Relaxed surfaces of NiMoO4 (P-1)

Miller indices refer to the conventional cell with roughly a = 6.4 Å, b = 7.7 Å, c = 6.5 Å, alpha = 90.0°, beta = 106.2°, gamma = 72.7°. A slab's termination, or an adsorbate's site, needn't be the most stable one. Unless it was free, the lattice is the bulk crystal's, which may come from another functional.

A (001) slab (8 Mo, 8 Ni and 32 O atoms, net moment 16 μB), relaxed in r2SCAN+rVV10+U:
48
Lattice="6.478 0 0 -2.3469 7.1703 0 0 0 25.5641" pbc="T T F"
O 6.377 0.013 7.321
O -1.039 3.569 7.31
O 3.759 1.012 7.424
O 1.574 2.565 7.426
O 2.537 4.839 7.476
O 0.428 5.916 7.532
Ni 3.533 3.043 7.633
Ni 1.799 0.544 7.654
Mo 0.543 4.05 7.894
Mo 2.441 6.696 7.884
O 1.587 0.518 9.63
O 3.706 3.094 9.587
O 0.478 3.987 9.618
O 2.504 6.727 9.605
Mo 1.714 0.494 11.345
Mo 3.594 3.118 11.313
O 3.64 1.213 11.561
Ni 0.628 4.127 11.6
O 2.607 4.63 11.557
Ni 2.321 6.635 11.577
O 0.291 6.108 11.742
O 1.596 2.369 11.827
O 0.077 0.053 11.927
O 5.223 3.567 11.879
O 2.153 6.554 13.637
O 3.486 3.04 13.685
O 0.634 4.238 13.737
O 1.94 0.499 13.822
O -0.377 1.976 14.007
Ni 1.602 2.48 13.964
O -1.41 5.393 14.004
Ni 4.04 7.142 13.987
Mo 0.516 6.113 14.219
Mo 5.114 3.488 14.251
O 1.752 2.62 15.947
O 0.643 6.089 15.934
O 5.002 3.512 15.977
O 3.857 7.049 15.959
Mo 1.687 2.557 17.67
Mo 3.92 7.08 17.68
Ni 5.175 3.563 17.931
Ni 0.431 6.062 17.91
O 1.802 0.69 18.033
O -0.307 1.768 18.088
O 0.656 4.042 18.139
O -1.529 5.594 18.14
O 2.332 6.594 18.243
O 3.269 3.037 18.254

A (100) slab (8 Mo, 8 Ni and 32 O atoms, net moment 16 μB), relaxed in r2SCAN+rVV10+U:
48
Lattice="6.6487 0 0 -0.063 7.5443 0 0 0 27.5239" pbc="T T F"
O 4.198 3.739 7.462
O 2.253 7.525 8.747
Mo 4.596 3.823 9.09
O 6.352 3.813 9.239
Ni 4.19 7.537 9.235
O 6.169 7.534 9.32
O 4.147 5.574 9.497
O 4.209 1.973 9.577
Mo 1.153 0.053 10.048
Ni 1.292 3.802 10.335
O 1.391 1.825 10.588
O 1.394 5.778 10.689
O 3.285 3.717 10.871
O 3.483 0.141 11.137
Ni 3.425 5.678 11.381
Mo 3.681 1.921 11.562
O 0.595 7.516 12.089
O 5.261 2.057 12.219
O 0.686 3.946 12.225
O 5.238 5.65 12.185
Ni 0.59 1.95 12.542
Mo 0.27 5.697 12.579
O 2.595 2.024 12.989
O 2.564 5.749 13.167
O 0.317 5.795 14.357
O 0.349 1.975 14.535
Mo 2.611 5.847 14.945
Ni 2.354 2.049 14.982
O 2.258 0.054 15.298
O 4.332 1.942 15.304
O 4.292 5.893 15.339
O 2.287 4.028 15.435
Mo 5.912 2.078 15.961
Ni 6.105 5.866 16.142
O 6.11 3.858 16.387
O 6.308 0.282 16.653
O 1.487 5.766 16.835
O 1.554 2.174 16.936
Ni 1.652 0.197 17.189
Mo 1.792 3.947 17.476
O 5.384 2.026 17.947
O 5.383 5.969 18.027
O 3.361 4.01 18.203
O 3.241 0.187 18.285
Ni 5.34 4.007 18.289
Mo 4.997 0.176 18.434
O 0.629 4.018 18.777
O 5.395 0.261 20.062

A (010) slab (8 Mo, 8 Ni and 32 O atoms, net moment 16 μB), relaxed in r2SCAN+rVV10+U with the first 22 atoms held:
48
Lattice="6.478 0 0 -1.901 6.3711 0 0 0 27.888" pbc="T T F"
O 2.982 4.379 11.221
Ni 2.972 2.257 11.52
O 2.785 0.3 11.782
Mo 0.985 4.953 11.93
O 1.088 2.579 12.05
O -0.642 4.426 12.428
Mo -0.539 2.053 12.549
O 6.04 0.335 12.697
Ni 3.952 4.749 12.958
O 3.942 2.626 13.257
O 1.975 4.826 13.456
O -0.486 2.442 14.432
O 4.282 4.779 14.942
Mo 4.059 2.322 15.169
O 3.926 0.618 15.317
Ni 2.255 5 15.448
O 2.421 2.941 15.562
O 0.372 4.7 16.059
Ni 0.538 2.64 16.173
O 0.768 0.651 16.304
Mo -1.266 5.318 16.452
O 4.989 2.861 16.678
O 2.438 1.818 6.622
O 1.845 4.282 7.839
Mo 1.613 1.608 8.08
O -0.065 2.365 8.154
O -0.493 6.26 8.27
Ni -0.114 4.364 8.393
O 4.458 4.019 8.85
Ni 4.712 2.026 9.088
O 4.882 0.058 9.158
Mo 2.826 4.709 9.261
O 2.701 2.161 9.469
O 0.925 4.514 10.069
O 4.944 2.187 11.027
O 3.335 5.209 17.222
O 0.859 2.786 18.085
O -1.07 4.981 18.39
Ni 5.257 2.951 18.689
O 5.297 1.027 18.923
Mo 3.432 5.666 19.143
O 3.399 3.339 19.383
O 1.751 5.297 19.6
Mo 1.672 2.786 19.651
O 1.841 1.119 20.123
Ni -0.119 5.468 20.127
O 0.325 3.49 20.617
O 4.438 5.541 20.597

A (010) slab (8 Mo, 8 Ni and 32 O atoms, net moment 16 μB), relaxed in r2SCAN+rVV10+U:
48
Lattice="6.478 0 0 -1.901 6.3711 0 0 0 30.6002" pbc="T T F"
O 2.229 5.445 7.67
O 1.183 2.768 8.116
O 4.002 3.42 8.345
Mo 2.345 4.05 8.606
Ni -0.636 3.136 8.871
O 0.519 4.55 9.664
O 5.046 2.305 10.517
O 2.794 4.305 10.566
Ni 3.057 2.3 11.042
O 2.869 0.375 11.24
Mo 0.973 5.019 11.422
O 1.147 2.518 11.582
O 6 0.329 12.15
Mo -0.483 2.054 12.082
O -0.588 4.463 12.086
Ni 3.956 4.744 12.401
O 3.981 2.658 12.749
O 2.037 4.832 12.915
O -0.462 2.396 13.955
O 4.292 4.784 14.425
Mo 4.055 2.331 14.666
O 3.903 0.628 14.787
Ni 2.251 5.005 14.898
O 2.418 2.947 15.053
O 0.375 4.694 15.547
Ni 0.542 2.635 15.702
O 0.791 0.641 15.813
Mo -1.262 5.309 15.935
O 4.979 2.856 16.175
O 3.255 5.244 16.645
O 0.755 2.808 17.685
O -1.188 4.982 17.851
Ni 5.315 2.897 18.199
O 5.171 0.94 18.45
O 3.381 3.177 18.514
Mo 3.276 5.586 18.518
O 1.646 5.122 19.018
Mo 1.819 2.622 19.178
O 1.825 0.894 19.36
Ni -0.265 5.34 19.559
O -0.001 3.335 20.034
O 4.225 5.335 20.083
O 2.273 3.09 20.937
Ni 3.429 4.504 21.729
Mo 0.447 3.59 21.994
O -1.209 4.22 22.255
O 1.61 4.872 22.484
O 0.563 2.195 22.93

A (001) slab (12 Mo, 12 Ni and 48 O atoms, net moment 24 μB), relaxed in r2SCAN+rVV10+U with the first 30 atoms held:
72
Lattice="6.478 0 0 -2.3469 7.1703 0 0 0 31.9103" pbc="T T F"
O 1.595 2.367 11.819
O 0.074 0.043 11.928
O 5.219 3.573 11.879
O 2.156 6.563 13.636
O 3.489 3.033 13.685
O 0.635 4.24 13.745
O 1.935 0.498 13.814
O -0.372 1.974 13.992
Ni 1.605 2.477 13.96
O -1.415 5.394 14.033
Ni 4.039 7.145 13.989
Mo 0.519 6.117 14.218
Mo 5.116 3.483 14.254
O 1.792 2.564 15.932
O 0.651 6.113 15.928
O 5.015 3.479 15.978
O 3.809 7.1 15.982
Mo 1.691 2.56 17.656
Mo 3.942 7.096 17.693
O 1.744 0.649 17.878
O 0.701 4.068 17.918
Ni 0.421 6.068 17.921
Ni 5.202 3.566 17.95
O -1.606 5.545 18.096
O -0.306 1.803 18.165
O 3.318 3.009 18.225
O 2.304 6.65 18.274
O 1.588 2.47 20.031
O 0.255 5.999 19.982
O 5.212 3.676 20.091
O 6.363 0.005 7.315
O -1.053 3.568 7.311
O 3.745 1.009 7.423
O 1.559 2.56 7.426
O 2.522 4.834 7.474
O 0.415 5.913 7.532
Ni 3.519 3.04 7.633
Ni 1.784 0.539 7.653
Mo 0.529 4.046 7.894
Mo 2.428 6.692 7.882
O 1.579 0.512 9.63
O 3.702 3.093 9.587
O 0.469 3.985 9.618
O 2.498 6.724 9.602
Mo 1.71 0.49 11.345
Mo 3.593 3.117 11.313
O 3.638 1.211 11.557
Ni 0.626 4.125 11.6
O 2.604 4.628 11.559
Ni 2.319 6.633 11.576
O 0.289 6.106 11.741
O -2.307 7.108 20.17
Ni -0.297 1.917 20.311
Ni 2.141 6.58 20.334
O 4.204 1.415 20.351
O 3.169 4.831 20.353
Mo 3.215 2.926 20.598
Mo -1.381 5.553 20.566
O -0.14 2.058 22.293
O 3.105 2.949 22.323
O -1.25 5.531 22.28
O 1.962 6.489 22.308
Mo -0.2 1.996 24.016
Mo 2.032 6.521 24.029
Ni 3.289 3.003 24.278
Ni -1.455 5.504 24.258
O 6.393 0.13 24.378
O 4.285 1.209 24.436
O 5.248 3.483 24.484
O 3.062 5.034 24.487
O 1.382 2.475 24.599
O 0.444 6.037 24.595

A (001) slab (12 Mo, 12 Ni and 48 O atoms, net moment 24 μB), relaxed in r2SCAN+rVV10+U with the first 28 atoms held:
72
Lattice="6.478 0 0 -2.3469 7.1703 0 0 0 33.6643" pbc="T T F"
O 3.693 3.128 13.636
O 2.552 6.677 13.632
O 1.579 0.493 13.686
O 0.438 4.042 13.682
Mo 1.712 0.49 15.397
Mo 3.592 3.123 15.36
O 3.645 1.213 15.582
O 2.602 4.632 15.622
Ni 2.322 6.632 15.625
Ni 0.625 4.129 15.654
O 0.295 6.109 15.8
O 1.595 2.367 15.869
O 5.219 3.573 15.929
O 0.074 0.043 15.978
O 3.489 3.033 17.735
O 2.156 6.563 17.686
O 0.635 4.24 17.795
O 1.935 0.498 17.864
O -0.372 1.974 18.042
Ni 1.605 2.477 18.01
Ni 4.039 7.145 18.039
O -1.415 5.394 18.083
Mo 5.116 3.483 18.304
Mo 0.519 6.117 18.268
O 1.792 2.564 19.982
O 5.015 3.479 20.028
O 0.651 6.113 19.978
O 3.809 7.1 20.032
O -0.787 3.722 7.235
O 3.413 1.02 7.323
Mo -0.96 3.694 8.899
Mo 3.592 1.059 8.983
O 5.562 1.764 9.125
O 4.47 5.231 9.133
Ni 0.065 0.029 9.372
Ni 2.557 4.709 9.419
O 2.203 6.668 9.439
O 3.509 2.948 9.454
O 0.665 4.153 9.535
O 1.95 0.602 9.611
O -1.089 3.611 11.393
O 4.06 7.132 11.366
O 3.837 1.075 11.546
O 2.547 4.806 11.458
Ni 1.816 0.547 11.684
O 1.529 2.544 11.68
Ni 3.513 3.043 11.653
O 0.492 5.962 11.733
Mo 2.403 6.698 11.928
Mo 0.531 4.045 11.954
Mo 1.7 2.561 21.711
Mo 3.958 7.079 21.736
O 1.738 0.645 21.931
Ni 5.195 3.563 22.011
O 0.701 4.062 21.984
Ni 0.414 6.059 21.981
O -1.607 5.532 22.118
O -0.317 1.8 22.206
O 3.319 2.995 22.271
O 2.302 6.645 22.298
O 1.565 2.453 24.129
O 0.28 6.004 24.053
Ni -0.327 1.897 24.245
O 5.2 3.658 24.211
O -2.32 7.109 24.225
Ni 2.165 6.578 24.292
O 4.238 1.375 24.531
O 3.146 4.842 24.54
Mo -1.362 5.548 24.681
Mo 3.19 2.913 24.765
O -1.183 5.586 26.341
O 3.017 2.885 26.429
